Relaxed structures from a DFT study of a free-standing (111) film of 10 cation layers cut from polar orthorhombic (Pca21) ZrO2; polar axis c, with 4 H2O taken up on each face and 1 × (H⁺ taken off on the positive face and H⁺ added on the negative face) per 46 Å² cell

They can include metastable forms, forms that only their symmetry keeps from distorting, and reference structures, such as a clean host or a free molecule. Many lattices were held, and may come from another functional. Learned potentials proposed many of the starting structures, and made any amorphous part.

A film (16 H, 88 O and 40 Zr atoms), relaxed in r2SCAN+rVV10:
144
Lattice="7.1749 0 0 3.5716 6.3778 0 0 0 48" pbc="T T F"
H 3.832 3.8 7.012
O 3.149 4.421 7.291
H 2.323 3.857 7.461
H 5.699 2.624 7.654
O 5.856 1.687 7.846
H 7.559 2.768 7.799
H 5.669 5.327 7.84
H 8.776 5.911 7.887
H 7.321 0.819 8.158
O 8.299 3.186 8.264
O 5.718 4.524 8.374
O 0.821 0.382 8.735
O 8.789 5.771 8.842
O 3.692 2.665 9.251
Zr 3.616 4.8 9.577
Zr 5.268 1.385 9.859
Zr 1.888 1.86 9.857
Zr 7.192 4.565 9.956
O 6.839 2.608 10.342
O 3.388 0.291 10.396
O 9.158 3.831 10.667
O 5.096 4.718 10.883
O 9.971 6.36 11.008
O 4.545 2.1 11.831
O 1.619 1.449 11.857
O 7.283 4.683 12.16
Zr 3.474 0.451 12.61
Zr 5.404 3.71 12.723
Zr 8.868 3.395 12.835
Zr 7.181 0.234 12.873
O 3.362 4.513 13.043
O 6.98 2.303 13.426
O 5.469 5.796 13.582
O 5.169 0.188 13.707
O 2.817 2.009 14.012
O 5.178 3.448 14.817
O 8.199 4.085 14.763
O 7.257 0.288 15.148
Zr 7.045 2.463 15.569
Zr 8.963 5.739 15.678
Zr 5.247 5.389 15.756
O 3.372 0.132 15.91
Zr 3.581 2.267 15.868
O 3.37 4.321 16.397
O 5.454 1.433 16.538
O 1.564 2.19 16.676
O 6.418 4.034 16.949
O 4.624 6.084 17.724
O 8.745 5.474 17.783
O 3.647 2.297 18.121
Zr 3.441 4.487 18.536
Zr 1.775 1.371 18.641
Zr 5.242 1.027 18.724
Zr 7.149 4.286 18.823
O 6.938 2.147 18.862
O 6.94 6.335 19.368
O 9.018 3.455 19.5
O 5.136 4.193 19.634
O 10.001 6.055 19.909
O 4.629 1.717 20.692
O 1.567 1.116 20.751
O 7.214 4.312 21.086
Zr 3.437 0.126 21.505
Zr 5.344 3.387 21.605
Zr 8.81 3.046 21.688
O 3.333 4.165 21.821
Zr 3.543 6.304 21.789
O 6.938 1.974 22.334
O 5.41 5.472 22.464
O 8.707 6.206 22.598
O 2.826 1.696 22.875
O 5.136 3.133 23.715
O 8.198 3.735 23.658
O 3.608 6.33 24.052
Zr 7.006 2.143 24.466
Zr 8.915 5.404 24.572
Zr 5.205 5.063 24.651
Zr 3.542 1.944 24.757
O 6.903 6.181 24.784
O 3.333 3.991 25.302
O 5.408 1.112 25.43
O 1.53 1.845 25.562
O 6.395 3.712 25.838
O 4.597 5.75 26.622
O 8.705 5.151 26.682
O 3.605 1.968 27.019
Zr 3.403 4.161 27.438
Zr 1.735 1.044 27.533
Zr 5.204 0.702 27.618
O 6.903 1.82 27.744
Zr 7.107 3.958 27.719
O 6.902 6.008 28.265
O 1.801 3.132 28.397
O 5.099 3.861 28.534
O 9.972 5.731 28.802
O 1.53 0.796 29.647
O 4.602 1.389 29.588
O 7.172 3.98 29.985
Zr 6.969 6.175 30.39
Zr 5.306 3.059 30.518
Zr 1.595 2.721 30.583
O 3.296 3.837 30.723
Zr 3.514 5.982 30.684
O 6.902 1.642 31.246
O 5.373 5.153 31.36
O 8.673 5.865 31.475
O 2.817 1.376 31.756
O 5.125 2.827 32.633
O 8.156 3.392 32.56
O 3.573 6.011 32.943
Zr 6.98 1.815 33.391
Zr 8.882 5.076 33.432
Zr 3.51 1.608 33.633
Zr 5.164 4.758 33.575
O 6.875 5.843 33.657
O 3.274 3.657 34.144
O 5.358 0.77 34.302
O 1.531 1.47 34.449
O 6.355 3.407 34.778
O 8.688 4.817 35.548
O 4.477 5.43 35.545
O 3.66 1.73 35.953
Zr 3.301 3.813 36.26
Zr 5.128 0.324 36.475
Zr 1.714 0.75 36.478
O 6.773 1.499 36.63
Zr 7.079 3.665 36.645
O 6.804 5.756 37.011
O 1.703 2.801 37.105
O 5.028 3.627 37.624
O 9.802 5.26 37.758
H 5.046 4.428 38.168
H 3.317 5.756 38.249
H 4.861 2.148 38.517
O 1.179 0.353 38.551
O 4.902 1.168 38.592
H 0.609 1.075 38.847
H 8.461 4.049 38.892
O 7.515 3.858 39.019
H 4.212 0.813 39.199
H 2.255 0.078 39.497
H 7.163 4.67 39.452
O 6.665 6.22 40.066
H 6.44 6.364 40.988

A film (16 H, 88 O and 40 Zr atoms), relaxed in r2SCAN+rVV10:
144
Lattice="7.1749 0 0 3.5716 6.3778 0 0 0 48" pbc="T T F"
H 2.959 5.137 7.006
H 4.899 1.784 7.128
O 3.411 4.407 7.444
H 7.886 3.213 7.537
H 2.311 3.352 7.503
H 5.851 4.899 7.537
O 5.72 1.84 7.63
O 1.53 2.726 7.75
H 5.909 2.849 7.711
H 0.627 0.481 7.887
O 6.397 4.261 8.008
O 0.988 0.157 8.722
O 8.751 5.768 8.956
O 3.671 2.562 9.29
Zr 3.448 4.739 9.542
Zr 5.275 1.282 9.83
Zr 1.855 1.759 9.832
Zr 7.207 4.625 9.924
O 6.969 2.501 9.95
O 3.347 0.275 10.487
O 9.072 3.773 10.62
O 5.142 4.57 10.694
O 6.523 0.001 11.012
O 4.689 2.016 11.814
O 1.62 1.478 11.875
O 7.247 4.642 12.165
Zr 3.475 0.455 12.628
Zr 5.37 3.721 12.672
Zr 8.845 3.394 12.826
Zr 7.178 0.256 12.884
O 3.377 4.487 12.94
O 6.978 2.304 13.443
O 5.446 5.805 13.56
O 5.178 0.134 13.701
O 2.862 2.024 13.99
O 5.176 3.464 14.806
O 8.232 4.067 14.77
O 7.251 0.281 15.166
Zr 7.04 2.47 15.573
Zr 5.244 5.389 15.749
Zr 8.959 5.737 15.684
O 3.372 0.131 15.883
Zr 3.582 2.276 15.865
O 3.372 4.321 16.406
O 5.445 1.44 16.536
O 1.568 2.178 16.67
O 6.428 4.04 16.945
O 4.636 6.079 17.729
O 8.745 5.481 17.79
O 3.646 2.297 18.125
Zr 3.443 4.491 18.542
Zr 1.775 1.371 18.64
Zr 5.242 1.031 18.729
Zr 7.149 4.289 18.825
O 6.94 2.149 18.856
O 6.941 6.336 19.373
O 9.016 3.459 19.501
O 5.139 4.189 19.636
O 10.006 6.059 19.913
O 4.632 1.718 20.696
O 1.568 1.119 20.753
O 7.215 4.313 21.089
Zr 3.438 0.128 21.506
Zr 5.347 3.388 21.608
Zr 8.812 3.048 21.687
O 3.336 4.166 21.821
Zr 3.546 6.307 21.795
O 6.941 1.976 22.34
O 5.412 5.474 22.468
O 8.709 6.207 22.601
O 2.829 1.698 22.876
O 5.14 3.136 23.72
O 8.203 3.736 23.661
O 3.611 6.331 24.057
Zr 7.01 2.146 24.474
Zr 8.917 5.404 24.575
Zr 5.209 5.064 24.656
Zr 3.546 1.945 24.756
O 6.907 6.183 24.786
O 3.337 3.993 25.304
O 5.411 1.114 25.433
O 1.535 1.846 25.566
O 6.4 3.715 25.845
O 4.602 5.752 26.627
O 8.709 5.153 26.686
O 3.611 1.97 27.021
Zr 3.408 4.162 27.438
Zr 1.742 1.046 27.537
Zr 5.21 0.705 27.622
O 6.909 1.823 27.748
Zr 7.113 3.961 27.728
O 6.907 6.011 28.272
O 1.807 3.134 28.402
O 5.104 3.864 28.538
O 9.979 5.734 28.804
O 4.608 1.393 29.592
O 1.536 0.8 29.651
O 7.178 3.983 29.991
Zr 6.975 6.18 30.399
Zr 5.311 3.062 30.521
Zr 1.601 2.724 30.588
O 3.301 3.842 30.727
Zr 3.52 5.987 30.685
O 6.909 1.646 31.251
O 5.378 5.158 31.364
O 8.68 5.869 31.479
O 2.824 1.381 31.762
O 5.131 2.832 32.638
O 8.162 3.397 32.565
O 3.58 6.016 32.947
Zr 6.986 1.821 33.398
Zr 8.888 5.082 33.435
Zr 3.517 1.613 33.642
Zr 5.17 4.763 33.579
O 6.882 5.848 33.66
O 3.28 3.664 34.148
O 5.364 0.776 34.309
O 1.538 1.476 34.457
O 6.361 3.413 34.785
O 8.694 4.824 35.554
O 4.484 5.437 35.551
O 3.666 1.736 35.96
Zr 3.307 3.82 36.263
Zr 5.135 0.331 36.484
Zr 1.719 0.757 36.487
O 6.779 1.506 36.638
Zr 7.085 3.673 36.653
O 6.81 5.764 37.019
O 1.71 2.808 37.113
O 5.033 3.633 37.628
O 9.808 5.267 37.764
H 5.05 4.433 38.173
H 3.323 5.762 38.256
H 4.867 2.156 38.522
O 1.183 0.36 38.56
O 4.909 1.175 38.6
H 0.613 1.082 38.856
H 8.466 4.053 38.899
O 7.52 3.864 39.026
H 4.218 0.821 39.206
H 2.26 0.085 39.504
H 7.168 4.677 39.459
O 6.672 6.226 40.073
H 6.447 6.371 40.994

A film (16 H, 88 O and 40 Zr atoms), relaxed in r2SCAN+rVV10:
144
Lattice="7.1749 0 0 3.5716 6.3778 0 0 0 48" pbc="T T F"
H 3.65 5.141 6.979
H 6.63 4.674 7.327
O 3.498 4.373 7.539
H 5.141 2.799 7.569
H 8.978 3.495 7.726
O 5.752 2.06 7.757
H 6.674 2.423 7.756
H 8.762 5.908 7.911
O 6.263 5.022 8.141
O 8.25 3.148 8.279
H 5.179 6.131 8.3
O 0.905 0.248 8.826
O 8.829 5.884 8.869
O 3.634 2.57 9.313
Zr 3.506 4.76 9.597
Zr 1.819 1.809 9.86
Zr 7.226 4.577 9.932
Zr 5.246 1.426 9.952
O 6.902 2.545 10.26
O 3.419 0.259 10.513
O 9.119 3.847 10.711
O 5.168 4.549 10.716
O 9.998 6.376 11.037
O 1.62 1.466 11.894
O 4.616 2.068 11.877
O 7.253 4.659 12.217
Zr 3.468 0.441 12.649
Zr 5.403 3.737 12.735
Zr 7.164 0.256 12.907
Zr 8.86 3.401 12.856
O 3.386 4.507 12.995
O 6.975 2.311 13.467
O 5.444 5.808 13.591
O 5.174 0.161 13.736
O 2.837 2.026 14.035
O 5.18 3.467 14.843
O 8.223 4.08 14.803
O 7.253 0.289 15.187
Zr 7.044 2.473 15.601
Zr 8.96 5.744 15.716
Zr 5.242 5.396 15.786
O 3.37 0.134 15.923
Zr 3.578 2.277 15.897
O 3.372 4.325 16.437
O 5.447 1.443 16.567
O 1.565 2.185 16.707
O 6.423 4.042 16.979
O 8.744 5.482 17.82
O 4.63 6.084 17.759
O 3.645 2.299 18.157
Zr 3.441 4.491 18.575
Zr 1.775 1.374 18.674
Zr 5.24 1.033 18.758
O 6.938 2.151 18.892
Zr 7.148 4.289 18.856
O 6.94 6.337 19.403
O 9.016 3.46 19.534
O 5.137 4.193 19.668
O 10.003 6.059 19.944
O 4.63 1.719 20.728
O 1.567 1.119 20.785
O 7.213 4.314 21.121
Zr 3.437 0.128 21.537
Zr 5.346 3.388 21.641
Zr 8.811 3.048 21.722
Zr 3.544 6.306 21.826
O 3.334 4.166 21.854
O 6.938 1.975 22.37
O 5.411 5.474 22.499
O 8.707 6.207 22.632
O 2.826 1.697 22.909
O 8.2 3.735 23.693
O 5.137 3.134 23.75
O 3.609 6.33 24.087
Zr 7.008 2.143 24.503
Zr 8.915 5.404 24.606
Zr 5.206 5.063 24.686
Zr 3.543 1.945 24.79
O 6.905 6.181 24.818
O 3.334 3.992 25.336
O 5.409 1.112 25.464
O 1.532 1.845 25.597
O 6.396 3.712 25.874
O 8.706 5.151 26.716
O 4.599 5.75 26.658
O 3.607 1.968 27.053
Zr 3.405 4.161 27.472
Zr 1.738 1.043 27.568
Zr 5.206 0.702 27.654
O 6.905 1.82 27.779
Zr 7.109 3.958 27.755
O 6.904 6.007 28.3
O 1.804 3.131 28.432
O 5.101 3.861 28.569
O 9.974 5.73 28.837
O 4.604 1.389 29.623
O 1.533 0.795 29.681
O 7.174 3.979 30.019
Zr 6.972 6.174 30.425
Zr 1.597 2.721 30.617
Zr 5.308 3.058 30.552
Zr 3.516 5.981 30.718
O 3.298 3.837 30.757
O 6.905 1.641 31.28
O 5.375 5.153 31.394
O 8.676 5.864 31.509
O 2.819 1.375 31.79
O 8.158 3.391 32.593
O 5.128 2.826 32.667
O 3.576 6.01 32.977
Zr 6.983 1.815 33.426
Zr 8.884 5.075 33.466
Zr 5.167 4.757 33.608
Zr 3.513 1.607 33.668
O 6.878 5.842 33.69
O 3.276 3.657 34.177
O 5.361 0.77 34.337
O 1.534 1.469 34.484
O 6.358 3.407 34.812
O 8.691 4.817 35.583
O 4.48 5.43 35.579
O 3.663 1.729 35.987
Zr 3.303 3.812 36.293
Zr 5.131 0.324 36.51
Zr 1.716 0.75 36.512
O 6.776 1.499 36.664
Zr 7.082 3.666 36.68
O 6.807 5.757 37.045
O 1.706 2.801 37.139
O 5.031 3.626 37.656
O 9.804 5.26 37.792
H 5.048 4.426 38.202
H 3.32 5.755 38.283
O 1.18 0.351 38.587
O 4.906 1.167 38.626
H 4.864 2.148 38.551
H 0.611 1.073 38.883
H 8.464 4.052 38.926
O 7.519 3.858 39.055
H 4.215 0.812 39.233
H 2.257 0.078 39.531
H 7.165 4.67 39.488
O 6.669 6.219 40.099
H 6.444 6.364 41.021

A film (16 H, 88 O and 40 Zr atoms), relaxed in r2SCAN+rVV10:
144
Lattice="7.1749 0 0 3.5716 6.3778 0 0 0 48.1" pbc="T T F"
H 3.718 4.191 6.976
O 3.152 4.71 7.55
H 5.415 2.838 7.846
H 5.835 5.135 7.751
O 5.915 2 7.877
H 6.848 2.373 7.943
H 8.885 3.58 7.86
H 0.551 0.413 8.028
H 8.923 5.716 8.011
O 8.215 3.136 8.419
O 5.712 4.592 8.533
O 8.667 5.844 8.941
O 0.687 0.425 8.982
O 3.71 2.612 9.33
Zr 3.588 4.782 9.657
Zr 5.302 1.378 10.032
Zr 1.897 1.872 9.99
Zr 7.189 4.583 10.084
O 6.852 2.609 10.475
O 3.396 0.294 10.577
O 9.179 3.825 10.802
O 5.105 4.673 10.973
O 9.956 6.351 11.154
O 4.576 2.083 11.945
O 1.618 1.455 11.99
O 7.286 4.679 12.295
Zr 3.477 0.447 12.748
Zr 5.408 3.718 12.839
Zr 7.182 0.236 13.01
Zr 8.872 3.397 12.967
O 3.373 4.51 13.166
O 6.982 2.305 13.559
O 5.469 5.796 13.706
O 5.176 0.186 13.842
O 2.832 2.014 14.138
O 5.183 3.451 14.946
O 8.209 4.085 14.896
O 7.263 0.288 15.28
Zr 7.048 2.466 15.698
Zr 8.968 5.741 15.812
Zr 5.251 5.388 15.884
O 3.376 0.133 16.035
Zr 3.586 2.27 16.001
O 3.375 4.322 16.531
O 5.458 1.435 16.67
O 1.569 2.189 16.806
O 6.424 4.036 17.08
O 8.749 5.476 17.916
O 4.631 6.084 17.855
O 3.652 2.298 18.253
Zr 3.446 4.49 18.67
Zr 1.78 1.371 18.772
Zr 5.247 1.028 18.858
O 6.943 2.149 18.994
Zr 7.154 4.287 18.954
O 6.945 6.335 19.5
O 9.022 3.457 19.631
O 5.142 4.194 19.765
O 10.007 6.056 20.041
O 4.633 1.718 20.824
O 1.572 1.117 20.882
O 7.219 4.314 21.218
Zr 3.442 0.127 21.636
Zr 5.35 3.388 21.736
Zr 8.816 3.047 21.817
Zr 3.549 6.305 21.923
O 3.339 4.165 21.951
O 6.943 1.976 22.465
O 5.416 5.473 22.597
O 8.712 6.207 22.73
O 2.831 1.697 23.007
O 5.142 3.135 23.847
O 8.205 3.736 23.79
O 3.614 6.331 24.184
Zr 7.013 2.146 24.598
Zr 8.92 5.405 24.705
Zr 5.211 5.064 24.785
Zr 3.548 1.945 24.888
O 6.91 6.182 24.917
O 3.34 3.993 25.435
O 5.414 1.114 25.562
O 1.536 1.847 25.695
O 6.402 3.714 25.971
O 8.712 5.153 26.815
O 4.605 5.752 26.756
O 3.613 1.97 27.152
Zr 3.411 4.163 27.571
Zr 1.743 1.046 27.666
Zr 5.211 0.705 27.751
O 6.911 1.822 27.878
Zr 7.115 3.961 27.853
O 6.91 6.01 28.399
O 1.809 3.134 28.53
O 5.107 3.864 28.667
O 9.981 5.734 28.935
O 4.611 1.393 29.722
O 1.539 0.799 29.78
O 7.181 3.983 30.118
Zr 6.978 6.179 30.525
Zr 1.604 2.724 30.716
Zr 5.315 3.062 30.651
Zr 3.523 5.986 30.817
O 3.305 3.841 30.856
O 6.912 1.646 31.38
O 5.382 5.157 31.493
O 8.683 5.868 31.608
O 2.827 1.38 31.891
O 8.165 3.396 32.694
O 5.135 2.831 32.767
O 3.583 6.015 33.076
Zr 6.991 1.82 33.528
Zr 8.892 5.081 33.564
Zr 5.175 4.762 33.709
Zr 3.521 1.612 33.77
O 6.886 5.847 33.79
O 3.284 3.662 34.277
O 5.368 0.775 34.438
O 1.542 1.474 34.586
O 6.365 3.412 34.914
O 8.698 4.822 35.683
O 4.488 5.435 35.68
O 3.67 1.734 36.088
Zr 3.311 3.818 36.391
Zr 5.138 0.329 36.612
Zr 1.724 0.755 36.616
O 6.783 1.504 36.766
Zr 7.089 3.67 36.783
O 6.815 5.761 37.15
O 1.714 2.806 37.241
O 5.037 3.631 37.758
O 9.813 5.265 37.891
H 5.054 4.431 38.303
H 3.327 5.76 38.384
O 1.188 0.358 38.69
O 4.913 1.173 38.728
H 4.871 2.153 38.652
H 0.618 1.08 38.986
H 8.47 4.045 39.03
O 7.523 3.859 39.157
H 4.223 0.818 39.334
H 2.266 0.082 39.634
H 7.173 4.673 39.589
O 6.677 6.222 40.202
H 6.452 6.366 41.124

A film (16 H, 88 O and 40 Zr atoms), relaxed in r2SCAN+rVV10:
144
Lattice="7.1749 0 0 3.5716 6.3778 0 0 0 48.1" pbc="T T F"
H 3.688 4.097 7.007
H 6.389 0.982 7.455
O 3.109 4.646 7.54
H 5.893 4.047 7.704
O 6.067 1.823 7.809
H 8.869 3.583 7.832
H 6.934 2.341 7.942
H 8.861 5.634 7.994
H 5.07 6.2 8.318
O 8.181 3.166 8.399
O 5.773 4.626 8.461
O 0.901 0.329 8.912
O 8.682 5.846 8.925
O 3.688 2.606 9.31
Zr 3.565 4.783 9.634
Zr 5.258 1.403 9.993
Zr 1.881 1.856 9.963
Zr 7.182 4.567 10.046
O 6.868 2.559 10.398
O 3.398 0.283 10.558
O 9.159 3.837 10.778
O 5.11 4.637 10.929
O 9.987 6.367 11.083
O 4.583 2.074 11.92
O 1.618 1.46 11.967
O 7.266 4.662 12.27
Zr 3.467 0.441 12.718
Zr 5.395 3.721 12.814
Zr 8.861 3.399 12.934
Zr 7.171 0.24 12.964
O 3.366 4.513 13.122
O 6.974 2.301 13.533
O 5.455 5.8 13.672
O 5.173 0.171 13.797
O 2.837 2.018 14.103
O 5.178 3.457 14.92
O 8.206 4.082 14.868
O 7.254 0.288 15.249
Zr 7.043 2.466 15.672
Zr 8.963 5.741 15.777
Zr 5.244 5.392 15.855
O 3.372 0.132 15.994
Zr 3.581 2.272 15.965
O 3.368 4.323 16.499
O 5.45 1.436 16.636
O 1.566 2.185 16.774
O 6.42 4.038 17.051
O 4.627 6.084 17.825
O 8.744 5.478 17.884
O 3.646 2.298 18.221
Zr 3.44 4.49 18.636
Zr 1.775 1.373 18.742
Zr 5.241 1.029 18.826
Zr 7.148 4.289 18.926
O 6.938 2.149 18.96
O 6.94 6.337 19.472
O 9.017 3.458 19.601
O 5.135 4.194 19.736
O 10.003 6.057 20.01
O 4.63 1.718 20.795
O 1.567 1.119 20.853
O 7.213 4.314 21.189
Zr 3.437 0.128 21.608
Zr 5.344 3.388 21.708
Zr 8.811 3.048 21.79
O 3.334 4.166 21.922
Zr 3.544 6.306 21.89
O 6.939 1.976 22.437
O 5.41 5.475 22.566
O 8.708 6.208 22.7
O 2.827 1.698 22.978
O 5.139 3.136 23.818
O 8.201 3.736 23.761
O 3.61 6.331 24.154
Zr 7.009 2.145 24.57
Zr 8.917 5.406 24.675
Zr 5.208 5.065 24.754
Zr 3.545 1.946 24.86
O 6.906 6.183 24.886
O 3.336 3.994 25.406
O 5.411 1.115 25.533
O 1.533 1.847 25.666
O 6.399 3.714 25.943
O 4.603 5.752 26.727
O 8.709 5.154 26.786
O 3.609 1.97 27.123
Zr 3.407 4.164 27.542
Zr 1.74 1.047 27.638
Zr 5.208 0.705 27.724
O 6.908 1.823 27.849
Zr 7.111 3.962 27.824
O 6.907 6.011 28.372
O 1.806 3.135 28.501
O 5.104 3.865 28.638
O 9.978 5.734 28.906
O 4.608 1.393 29.694
O 1.536 0.8 29.752
O 7.178 3.984 30.091
Zr 6.976 6.18 30.498
Zr 5.313 3.063 30.623
Zr 1.601 2.725 30.688
O 3.302 3.842 30.828
Zr 3.521 5.986 30.788
O 6.909 1.647 31.352
O 5.379 5.158 31.465
O 8.68 5.869 31.58
O 2.824 1.381 31.863
O 5.133 2.832 32.739
O 8.163 3.397 32.666
O 3.581 6.017 33.048
Zr 6.989 1.821 33.5
Zr 8.89 5.082 33.536
Zr 3.519 1.614 33.742
Zr 5.172 4.764 33.68
O 6.883 5.849 33.761
O 3.282 3.664 34.249
O 5.366 0.777 34.41
O 1.54 1.476 34.558
O 6.363 3.414 34.885
O 8.696 4.825 35.655
O 4.486 5.437 35.652
O 3.669 1.736 36.06
Zr 3.309 3.82 36.363
Zr 5.137 0.331 36.584
Zr 1.722 0.757 36.588
O 6.782 1.507 36.738
Zr 7.087 3.673 36.754
O 6.813 5.764 37.121
O 1.712 2.809 37.213
O 5.035 3.634 37.729
O 9.811 5.267 37.863
H 5.053 4.435 38.274
H 3.326 5.762 38.355
H 4.871 2.157 38.623
O 1.186 0.359 38.661
O 4.913 1.176 38.699
H 0.616 1.081 38.957
H 8.468 4.045 39.001
O 7.521 3.861 39.127
H 4.223 0.822 39.306
H 2.265 0.085 39.604
H 7.172 4.677 39.558
O 6.677 6.227 40.171
H 6.453 6.371 41.093
